Relaxed structures from a DFT study of a free-standing (001) film of 6 cation layers cut from antipolar orthorhombic (Pbca) Hf0.5Zr0.5O2; indexed on a 10.0 × 5.2 × 5.1 Å cell, Hf and Zr in alternate planes, at -3% biaxial strain, bare

They can include metastable forms, forms that only their symmetry keeps from distorting, and reference structures, such as a clean host or a free molecule. Many lattices were held, and may come from another functional. Learned potentials proposed many of the starting structures, and made any amorphous part.

A bulk crystal (Hf0.5Zr0.5O2), relaxed in r2SCAN+rVV10 with the lattice of the film's plane held:
{"group": "Pca2_1", "cell": {"a": 5.18, "b": 5.081, "c": 9.723}, "sites": [["Hf", "4a", 0.2437, 0.2854, 0.1131], ["O", "4a", 0.0003, 0.4874, 0.4753], ["O", "4a", 0.0051, 0.9865, 0.0271], ["O", "4a", 0.1301, 0.6301, 0.7064], ["O", "4a", 0.1396, 0.133, 0.7935], ["Zr", "4a", 0.2419, 0.7844, 0.3846]]}

A film (12 Hf, 48 O and 12 Zr atoms), relaxed in r2SCAN+rVV10:
72
Lattice="5.0808 0 0 0 9.7232 0 0 0 30.7" pbc="T T F"
O 1.554 1.923 7
O 4.12 2.959 7.02
Zr 2.426 3.421 7.911
Hf 4.972 1.455 7.993
O 1.168 4.902 8.81
O 3.688 9.721 8.782
O 3.635 5.096 8.918
O 1.085 9.551 8.891
O 1 2.377 9.472
O 3.54 2.49 9.465
Hf 2.364 0.874 10.095
Zr 4.897 4.023 10.086
Hf 2.339 5.946 10.202
Zr 4.884 8.624 10.156
O 0.512 6.826 10.741
O 3.039 7.758 10.684
O 3.888 0.265 11.433
O 1.336 4.615 11.471
O 3.72 5.136 11.519
O 1.187 9.47 11.481
O 1.957 1.974 12.113
O 4.503 2.884 12.177
Hf 0.177 5.955 12.746
Zr 2.713 8.61 12.728
Hf 0.189 1.153 12.784
Zr 2.722 3.675 12.805
O 4.481 7.712 13.321
O 1.927 6.873 13.366
O 3.752 0.27 14.023
O 1.218 4.623 14.058
O 3.886 5.124 14.091
O 1.339 9.489 14.057
O 0.623 2.017 14.728
O 3.144 2.851 14.791
Hf 2.37 5.952 15.315
Zr 4.916 8.612 15.302
Hf 2.37 1.09 15.386
Zr 4.916 3.75 15.399
O 3.144 7.713 15.909
O 0.623 6.879 15.972
O 3.886 0.263 16.609
O 1.339 4.628 16.643
O 1.218 9.485 16.642
O 3.752 5.131 16.677
O 1.927 2.012 17.334
O 4.481 2.851 17.38
Hf 0.189 6.014 17.916
Zr 2.722 8.537 17.895
Hf 0.177 1.093 17.954
Zr 2.713 3.749 17.972
O 4.503 7.746 18.523
O 1.957 6.836 18.587
O 3.72 0.275 19.181
O 1.187 4.609 19.219
O 1.336 9.477 19.23
O 3.888 5.126 19.267
O 0.512 1.965 19.96
O 3.039 2.897 20.016
Hf 2.339 1.085 20.498
Zr 4.884 3.763 20.544
Hf 2.364 5.736 20.605
Zr 4.898 8.885 20.614
O 1 7.239 21.228
O 3.54 7.352 21.235
O 3.635 0.235 21.782
O 1.086 4.69 21.809
O 1.168 0.04 21.89
O 3.688 4.86 21.918
Hf 4.973 6.316 22.707
Zr 2.427 8.282 22.789
O 1.555 6.784 23.7
O 4.121 7.821 23.68

A film (12 Hf, 48 O and 12 Zr atoms), relaxed in r2SCAN+rVV10:
72
Lattice="5.0808 0 0 0 9.7232 0 0 0 29.3" pbc="T T F"
O 1.622 4.896 7.015
O 4.199 9.709 7.001
O 1.923 1.717 7.698
O 4.475 3.109 7.762
Hf 0.051 1.277 8.217
Zr 2.573 3.551 8.178
Hf 0.359 5.825 8.244
Zr 2.891 8.758 8.17
O 4.402 7.586 8.723
O 1.854 6.975 8.841
O 3.819 5.091 9.395
O 1.276 9.498 9.362
O 3.742 0.256 9.524
O 1.214 4.581 9.55
O 0.537 1.981 10.244
O 3.064 2.831 10.257
Hf 2.388 5.96 10.725
Zr 4.939 8.558 10.701
Hf 2.303 1.075 10.816
Zr 4.835 3.727 10.815
O 3.147 7.707 11.332
O 0.609 6.829 11.381
O 3.869 0.236 12.039
O 1.194 9.44 12.046
O 1.321 4.598 12.067
O 3.733 5.115 12.075
O 1.919 1.958 12.767
O 4.468 2.845 12.804
Hf 0.182 5.933 13.327
Zr 2.722 8.58 13.315
Hf 0.152 1.077 13.386
Zr 2.685 3.714 13.398
O 4.485 7.689 13.924
O 1.932 6.841 13.965
O 3.732 0.235 14.637
O 1.318 9.461 14.636
O 1.193 4.6 14.664
O 3.861 5.097 14.663
O 0.581 1.98 15.334
O 3.107 2.828 15.377
Hf 2.36 5.939 15.914
Zr 4.907 8.576 15.903
Hf 2.329 1.071 15.973
Zr 4.871 3.718 15.985
O 0.594 6.821 16.533
O 3.125 7.708 16.496
O 3.859 0.255 17.226
O 1.19 9.461 17.234
O 1.317 4.58 17.253
O 3.724 5.098 17.26
O 1.903 1.968 17.92
O 4.446 2.847 17.968
Hf 0.209 5.937 18.484
Zr 2.757 8.589 18.485
Hf 0.124 1.099 18.576
Zr 2.654 3.698 18.598
O 4.529 7.693 19.043
O 1.975 6.843 19.056
O 1.298 9.443 19.75
O 3.85 5.118 19.776
O 3.774 0.23 19.905
O 1.235 4.636 19.938
O 0.657 2.113 20.463
O 3.19 2.725 20.574
Hf 2.153 0.962 21.056
Zr 4.702 3.895 21.129
Hf 2.461 6.138 21.084
Zr 5.02 8.411 21.122
O 3.118 7.97 21.538
O 0.59 6.579 21.602
O 0.891 0.033 22.286
O 3.395 4.846 22.299

A film (12 Hf, 48 O and 12 Zr atoms), relaxed in r2SCAN+rVV10:
72
Lattice="5.0808 0 0 0 9.7232 0 0 0 29.3" pbc="T T F"
O 4.213 0.005 6.994
O 1.632 4.915 7.004
O 1.936 1.736 7.691
O 4.486 3.127 7.753
Hf 0.064 1.298 8.209
Zr 2.584 3.571 8.168
Hf 0.37 5.849 8.232
Zr 2.903 8.782 8.164
O 4.413 7.61 8.719
O 1.867 6.999 8.825
O 3.831 5.113 9.38
O 1.289 9.52 9.36
O 3.754 0.282 9.517
O 1.226 4.606 9.538
O 0.551 2.004 10.235
O 3.076 2.855 10.254
Hf 2.401 5.987 10.711
Zr 4.948 8.585 10.696
Hf 2.315 1.098 10.812
Zr 4.851 3.75 10.803
O 3.156 7.735 11.325
O 0.62 6.855 11.367
O 3.881 0.262 12.035
O 1.335 4.625 12.049
O 1.203 9.465 12.047
O 3.749 5.139 12.056
O 1.931 1.979 12.765
O 4.488 2.867 12.802
Hf 0.192 5.963 13.314
Zr 2.727 8.609 13.313
Hf 0.165 1.096 13.388
Zr 2.701 3.74 13.378
O 1.944 6.866 13.943
O 4.493 7.722 13.917
O 3.737 0.266 14.628
O 1.212 4.621 14.634
O 3.868 5.124 14.639
O 1.33 9.483 14.657
O 0.594 1.986 15.354
O 3.119 2.852 15.364
Hf 2.369 5.979 15.898
Zr 4.893 8.585 15.907
Hf 2.359 1.104 15.975
Zr 4.905 3.749 15.95
O 0.567 6.822 16.451
O 3.109 7.738 16.498
O 3.855 0.255 17.19
O 1.334 4.615 17.234
O 3.761 5.12 17.217
O 1.222 9.476 17.283
O 4.48 2.841 17.884
O 1.919 2.032 18.006
Hf 0.185 6.005 18.44
Hf 0.134 1.084 18.466
Zr 2.758 3.791 18.556
Zr 2.716 8.613 18.593
O 2.008 6.769 18.873
O 4.64 7.873 18.907
O 3.747 0.371 19.727
O 3.902 5.202 19.772
O 1.256 4.597 19.924
O 1.226 0.12 20.072
O 3.534 2.799 20.433
O 2.945 7.973 20.901
Hf 2.374 6.096 20.978
Zr 4.795 8.635 21.081
Hf 2.562 1.262 21.231
Zr 4.838 4.03 21.339
O 0.533 6.779 21.523
O 1.045 2.504 21.796
O 3.906 0.279 22.306
O 3.363 4.978 22.304
